Relaxed surfaces of La2Pt2Pb (P4/mbm)

Miller indices refer to the conventional cell with roughly a = 8.0 Å, c = 3.9 Å. A slab's termination, or an adsorbate's site, needn't be the most stable one. Unless it was free, the lattice is the bulk crystal's, which may come from another functional.

A (201) slab with C added as an adsorbate (1 C, 12 La, 6 Pb and 12 Pt atoms), relaxed in RPBE with the first 16 atoms held:
31
Lattice="8.1999 0 0 0 11.3402 0 0 0 22.7312" pbc="T T F"
Pt 5.262 3.438 6.905
Pt 7.038 9.108 6.905
La 5.518 0.314 6.992
La 6.782 5.984 6.992
Pb 0.04 2.629 7.208
Pb 4.059 8.299 7.208
La 2.691 4.996 7.777
La 1.409 10.666 7.777
Pt 3.021 1.851 7.916
Pt 1.079 7.521 7.916
Pt 7.24 0.514 9.327
Pt 5.06 6.184 9.327
La 5.556 3.048 9.744
La 6.744 8.718 9.744
Pb 0 5.411 10.116
Pb 4.1 11.081 10.116
La 1.465 2.095 10.479
La 2.645 7.75 10.556
Pt 3.119 4.611 10.896
Pt 0.974 10.313 10.888
Pt 7.139 3.264 12.3
Pt 5.08 9.104 12.323
La 6.798 0.256 12.46
La 5.467 5.716 12.526
Pb 7.938 8.176 12.926
Pb 4.105 2.521 13.052
C 4.028 7.635 13.107
La 1.355 4.765 13.27
La 2.65 10.577 13.277
Pt 1.18 1.736 13.378
Pt 2.27 7.519 13.823

A (201) slab with C added as an adsorbate (1 C, 12 La, 6 Pb and 12 Pt atoms), relaxed in RPBE with the first 16 atoms held:
31
Lattice="8.1999 0 0 0 11.3402 0 0 0 22.7312" pbc="T T F"
Pt 5.262 3.438 6.905
Pt 7.038 9.108 6.905
La 5.518 0.314 6.992
La 6.782 5.984 6.992
Pb 0.04 2.629 7.208
Pb 4.059 8.299 7.208
La 2.691 4.996 7.777
La 1.409 10.666 7.777
Pt 3.021 1.851 7.916
Pt 1.079 7.521 7.916
Pt 7.24 0.514 9.327
Pt 5.06 6.184 9.327
La 5.556 3.048 9.744
La 6.744 8.718 9.744
Pb 0 5.411 10.116
Pb 4.1 11.081 10.116
La 1.517 2.157 10.514
La 2.644 7.793 10.466
Pt 0.971 10.344 10.889
Pt 3.123 4.727 11.002
Pt 7.017 3.148 12.34
Pt 5.06 8.994 12.296
La 6.797 0.127 12.447
La 5.63 5.897 12.483
Pb 0.122 8.261 13.069
C 3.411 5.025 13.155
Pt 2.914 7.141 13.245
La 2.703 10.496 13.248
Pt 1.132 1.635 13.33
Pb 4.153 2.76 13.366
La 1.102 4.74 13.498

A (201) slab with C added as an adsorbate (1 C, 12 La, 6 Pb and 12 Pt atoms), relaxed in RPBE with the first 16 atoms held:
31
Lattice="8.1999 0 0 0 11.3402 0 0 0 22.7312" pbc="T T F"
Pt 5.262 3.438 6.905
Pt 7.038 9.108 6.905
La 5.518 0.314 6.992
La 6.782 5.984 6.992
Pb 0.04 2.629 7.208
Pb 4.059 8.299 7.208
La 2.691 4.996 7.777
La 1.409 10.666 7.777
Pt 3.021 1.851 7.916
Pt 1.079 7.521 7.916
Pt 7.24 0.514 9.327
Pt 5.06 6.184 9.327
La 5.556 3.048 9.744
La 6.744 8.718 9.744
Pb 0 5.411 10.116
Pb 4.1 11.081 10.116
La 1.474 2.159 10.496
La 2.478 7.788 10.667
Pt 3.169 4.66 10.905
Pt 1.008 10.42 10.932
C 8.081 6.704 12.051
Pt 7.114 3.267 12.317
La 6.786 0.332 12.438
La 5.668 6.001 12.421
Pt 5.22 9.166 12.376
Pb 4.142 2.675 13.041
La 1.372 5.165 13.228
Pt 1.209 1.873 13.329
Pb 8.143 8.64 13.255
La 2.773 10.697 13.264
Pt 3.149 7.59 13.472

A (201) slab with CH3 added as an adsorbate (1 C, 3 H, 12 La, 6 Pb and 12 Pt atoms), relaxed in RPBE with the first 16 atoms held:
34
Lattice="8.1999 0 0 0 11.3402 0 0 0 22.7312" pbc="T T F"
Pt 5.262 3.438 6.905
Pt 7.038 9.108 6.905
La 5.518 0.314 6.992
La 6.782 5.984 6.992
Pb 0.04 2.629 7.208
Pb 4.059 8.299 7.208
La 2.691 4.996 7.777
La 1.409 10.666 7.777
Pt 3.021 1.851 7.916
Pt 1.079 7.521 7.916
Pt 7.24 0.514 9.327
Pt 5.06 6.184 9.327
La 5.556 3.048 9.744
La 6.744 8.718 9.744
Pb 0 5.411 10.116
Pb 4.1 11.081 10.116
La 1.411 2.089 10.493
La 2.654 7.76 10.477
Pt 3.155 4.623 10.882
Pt 0.931 10.294 10.924
Pt 7.277 3.249 12.235
Pt 5.17 8.945 12.299
La 6.804 0.12 12.542
La 5.505 5.769 12.455
Pb 3.964 2.397 12.909
Pb 8.162 8.083 12.988
La 1.431 4.752 13.249
Pt 2.964 7.312 13.314
La 2.671 10.436 13.259
Pt 1.247 1.56 13.678
H 6.999 1.362 15.015
C 7.981 0.851 15.091
H 7.805 11.096 15.141
H 0.18 1.127 16.081

A (201) slab with CH3 added as an adsorbate (1 C, 3 H, 12 La, 6 Pb and 12 Pt atoms), relaxed in RPBE with the first 16 atoms held:
34
Lattice="8.1999 0 0 0 11.3402 0 0 0 22.7312" pbc="T T F"
Pt 5.262 3.438 6.905
Pt 7.038 9.108 6.905
La 5.518 0.314 6.992
La 6.782 5.984 6.992
Pb 0.04 2.629 7.208
Pb 4.059 8.299 7.208
La 2.691 4.996 7.777
La 1.409 10.666 7.777
Pt 3.021 1.851 7.916
Pt 1.079 7.521 7.916
Pt 7.24 0.514 9.327
Pt 5.06 6.184 9.327
La 5.556 3.048 9.744
La 6.744 8.718 9.744
Pb 0 5.411 10.116
Pb 4.1 11.081 10.116
La 1.467 2.135 10.485
La 2.677 7.735 10.512
Pt 1.003 10.318 10.876
Pt 3.156 4.635 10.958
Pt 7.132 3.173 12.212
Pt 5.206 8.92 12.331
La 6.808 0.127 12.449
La 5.615 5.79 12.648
Pb 0.017 8.29 12.929
Pb 4.106 2.496 12.996
La 2.708 10.476 13.237
Pt 1.191 1.678 13.309
Pt 2.95 7.343 13.322
La 1.239 4.865 13.365
C 7.315 5.481 14.92
H 7.354 4.45 15.331
H 6.377 5.911 15.327
H 8.095 6.076 15.443

A (201) slab (12 La, 6 Pb and 12 Pt atoms), relaxed in RPBE with the first 16 atoms held:
30
Lattice="8.1999 0 0 0 11.3402 0 0 0 22.7312" pbc="T T F"
Pt 5.262 3.438 6.905
Pt 7.038 9.108 6.905
La 5.518 0.314 6.992
La 6.782 5.984 6.992
Pb 0.04 2.629 7.208
Pb 4.059 8.299 7.208
La 2.691 4.996 7.777
La 1.409 10.666 7.777
Pt 3.021 1.851 7.916
Pt 1.079 7.521 7.916
Pt 7.24 0.514 9.327
Pt 5.06 6.184 9.327
La 5.556 3.048 9.744
La 6.744 8.718 9.744
Pb 0 5.411 10.116
Pb 4.1 11.081 10.116
La 1.454 2.105 10.489
La 2.645 7.773 10.489
Pt 3.147 4.633 10.911
Pt 0.956 10.305 10.907
Pt 7.119 3.301 12.319
Pt 5.18 8.969 12.317
La 6.794 0.16 12.46
La 5.507 5.832 12.459
Pb 4.142 2.536 13.036
Pb 8.155 8.203 13.042
La 1.415 4.836 13.242
La 2.681 10.504 13.242
Pt 1.166 1.71 13.324
Pt 2.933 7.38 13.326
